Relaxed structures from a DFT study of CH3N(CH2)CH2 adsorbed on Al/Rh-terminated RhAl(110)

They can include metastable forms and reference structures, such as a clean host or a free molecule. Learned potentials proposed many of the starting structures, and made any amorphous part.

A slab (Al32C3H7NRh32), relaxed in rev-vdW-DF2 with the first 32 atoms held:
75
Lattice="10.3569 0 0 -3.4523 9.7646 0 0 0 25" pbc="T T F"
Rh 0.863 1.221 6
Al 3.452 1.221 6
Rh 6.042 1.221 6
Al 8.631 1.221 6
Al 0 3.662 6
Rh 2.589 3.662 6
Al 5.178 3.662 6
Rh 7.768 3.662 6
Rh -0.863 6.103 6
Al 1.726 6.103 6
Rh 4.315 6.103 6
Al 6.905 6.103 6
Al -1.726 8.544 6
Rh 0.863 8.544 6
Al 3.452 8.544 6
Rh 6.042 8.544 6
Al 0 0 8.114
Rh 2.589 0 8.114
Al 5.178 0 8.114
Rh 7.768 0 8.114
Rh -0.863 2.441 8.114
Al 1.726 2.441 8.114
Rh 4.315 2.441 8.114
Al 6.905 2.441 8.114
Al -1.726 4.882 8.114
Rh 0.863 4.882 8.114
Al 3.452 4.882 8.114
Rh 6.042 4.882 8.114
Rh -2.589 7.324 8.114
Al 0 7.324 8.114
Rh 2.589 7.324 8.114
Al 5.179 7.324 8.114
Rh 0.858 1.224 10.181
Al 3.452 1.219 10.233
Rh 6.049 1.218 10.183
Al 8.631 1.22 10.248
Rh 2.583 3.683 10.205
Al 5.18 3.661 10.243
Rh 7.773 3.655 10.183
Rh -0.851 6.086 10.188
Rh 4.293 6.101 10.205
Al 6.907 6.104 10.233
Al -1.724 8.542 10.243
Rh 0.883 8.539 10.188
Rh 6.036 8.548 10.181
Al -0.004 3.657 10.254
Al 1.721 6.107 10.3
Al 3.455 8.55 10.254
Rh 2.579 0.014 12.245
Rh 4.306 2.427 12.228
Rh 6.053 4.896 12.228
Rh 7.751 7.329 12.245
Rh 7.767 0.008 12.257
Rh 9.486 2.439 12.258
Al 5.163 0.01 12.446
Al 10.355 0.001 12.431
Al 1.723 2.449 12.373
Al 6.892 2.45 12.415
Rh 0.808 4.912 12.351
Al 8.617 4.894 12.446
Al 5.17 7.323 12.373
Al -0.041 7.353 12.405
Rh 2.543 7.367 12.352
Al 3.49 4.856 12.544
C 1.547 4.732 14.362
N 2.95 5.241 14.441
C 2.97 6.734 14.362
H 1.543 3.715 14.778
H 3.932 7.073 14.773
H 0.892 5.356 14.993
H 2.168 7.148 14.997
H 3.696 3.619 15.563
C 3.687 4.717 15.61
H 4.725 5.078 15.569
H 3.208 5.051 16.546

A slab (Al32C3H7NRh32), relaxed in rev-vdW-DF2 with the first 32 atoms held:
75
Lattice="10.3569 0 0 -3.4523 9.7646 0 0 0 25" pbc="T T F"
Rh 0.863 1.221 6
Al 3.452 1.221 6
Rh 6.042 1.221 6
Al 8.631 1.221 6
Al 0 3.662 6
Rh 2.589 3.662 6
Al 5.178 3.662 6
Rh 7.768 3.662 6
Rh -0.863 6.103 6
Al 1.726 6.103 6
Rh 4.315 6.103 6
Al 6.905 6.103 6
Al -1.726 8.544 6
Rh 0.863 8.544 6
Al 3.452 8.544 6
Rh 6.042 8.544 6
Al 0 0 8.114
Rh 2.589 0 8.114
Al 5.178 0 8.114
Rh 7.768 0 8.114
Rh -0.863 2.441 8.114
Al 1.726 2.441 8.114
Rh 4.315 2.441 8.114
Al 6.905 2.441 8.114
Al -1.726 4.882 8.114
Rh 0.863 4.882 8.114
Al 3.452 4.882 8.114
Rh 6.042 4.882 8.114
Rh -2.589 7.324 8.114
Al 0 7.324 8.114
Rh 2.589 7.324 8.114
Al 5.179 7.324 8.114
Rh 0.852 1.204 10.203
Al 3.454 1.228 10.25
Rh 6.036 1.225 10.185
Rh 7.798 3.643 10.198
Al 0.007 3.666 10.25
Rh 2.592 3.665 10.178
Al 5.188 3.668 10.245
Rh -0.857 6.099 10.185
Al 1.729 6.114 10.245
Rh 4.316 6.104 10.184
Al 6.902 6.09 10.236
Al 3.441 8.537 10.236
Rh 6.043 8.546 10.199
Rh 0.835 8.566 10.198
Al 8.631 1.219 10.268
Al -1.728 8.544 10.268
Rh 4.324 2.462 12.249
Rh 0.88 4.897 12.25
Rh 6.048 4.88 12.25
Rh 2.585 7.329 12.25
Rh 7.763 7.282 12.235
Rh 4.278 9.746 12.235
Rh 2.605 0.022 12.333
Rh -0.848 2.462 12.334
Al 1.738 2.457 12.313
Al 6.904 2.449 12.418
Al 3.469 4.906 12.447
Al 0.008 7.326 12.418
Al 5.162 7.301 12.438
Al 1.715 9.759 12.45
Al 8.63 4.869 12.45
Al 6.867 9.71 12.484
C 1.823 0.427 14.321
C -0.219 1.854 14.324
N 0.332 0.468 14.384
H 9.16 1.851 14.819
H -1.294 9.274 14.82
H 2.246 1.288 14.863
H 0.443 2.546 14.87
H 7.06 8.418 15.444
H 5.596 9.441 15.447
C 6.694 9.454 15.515
H 0.103 0.135 16.474

A slab (Al32C3H7NRh32), relaxed in rev-vdW-DF2 with the first 32 atoms held:
75
Lattice="10.3569 0 0 -3.4523 9.7646 0 0 0 25" pbc="T T F"
Rh 0.863 1.221 6
Al 3.452 1.221 6
Rh 6.042 1.221 6
Al 8.631 1.221 6
Al 0 3.662 6
Rh 2.589 3.662 6
Al 5.178 3.662 6
Rh 7.768 3.662 6
Rh -0.863 6.103 6
Al 1.726 6.103 6
Rh 4.315 6.103 6
Al 6.905 6.103 6
Al -1.726 8.544 6
Rh 0.863 8.544 6
Al 3.452 8.544 6
Rh 6.042 8.544 6
Al 0 0 8.114
Rh 2.589 0 8.114
Al 5.178 0 8.114
Rh 7.768 0 8.114
Rh -0.863 2.441 8.114
Al 1.726 2.441 8.114
Rh 4.315 2.441 8.114
Al 6.905 2.441 8.114
Al -1.726 4.882 8.114
Rh 0.863 4.882 8.114
Al 3.452 4.882 8.114
Rh 6.042 4.882 8.114
Rh -2.589 7.324 8.114
Al 0 7.324 8.114
Rh 2.589 7.324 8.114
Al 5.179 7.324 8.114
Rh 0.84 1.228 10.185
Al 3.456 1.218 10.241
Rh 6.044 1.22 10.185
Rh 7.787 3.645 10.189
Rh 2.575 3.681 10.185
Al 5.18 3.666 10.243
Rh -0.841 6.09 10.189
Rh 4.309 6.107 10.184
Al 6.899 6.107 10.245
Al -1.729 8.541 10.243
Rh 0.864 8.542 10.185
Rh 6.035 8.549 10.184
Al 8.625 1.213 10.273
Al 0.002 3.66 10.306
Al 1.731 6.11 10.273
Al 3.451 8.545 10.256
Rh 4.325 2.449 12.246
Rh 6.039 4.878 12.246
Rh -2.586 7.327 12.246
Rh -0.867 9.753 12.247
Al 1.77 2.41 12.316
Rh 2.594 7.331 12.27
Rh 4.31 9.758 12.27
Al 5.173 0.004 12.438
Rh -0.856 2.433 12.394
Al 6.903 2.445 12.418
Rh 0.873 4.878 12.394
Al 3.46 4.888 12.427
Al 8.594 4.908 12.353
Al -0.003 7.324 12.418
Al 5.187 7.317 12.44
Al 6.903 9.756 12.426
C -0.915 2.813 14.614
C 0.48 4.818 14.613
H 8.562 3.437 14.823
H -0.414 5.424 14.814
N 0.276 3.473 14.964
H 1.364 1.671 15.092
H 9.363 1.841 15.109
H 1.361 5.233 15.111
H 2.341 3.16 15.224
C 1.38 2.697 15.497
H 1.309 2.642 16.596
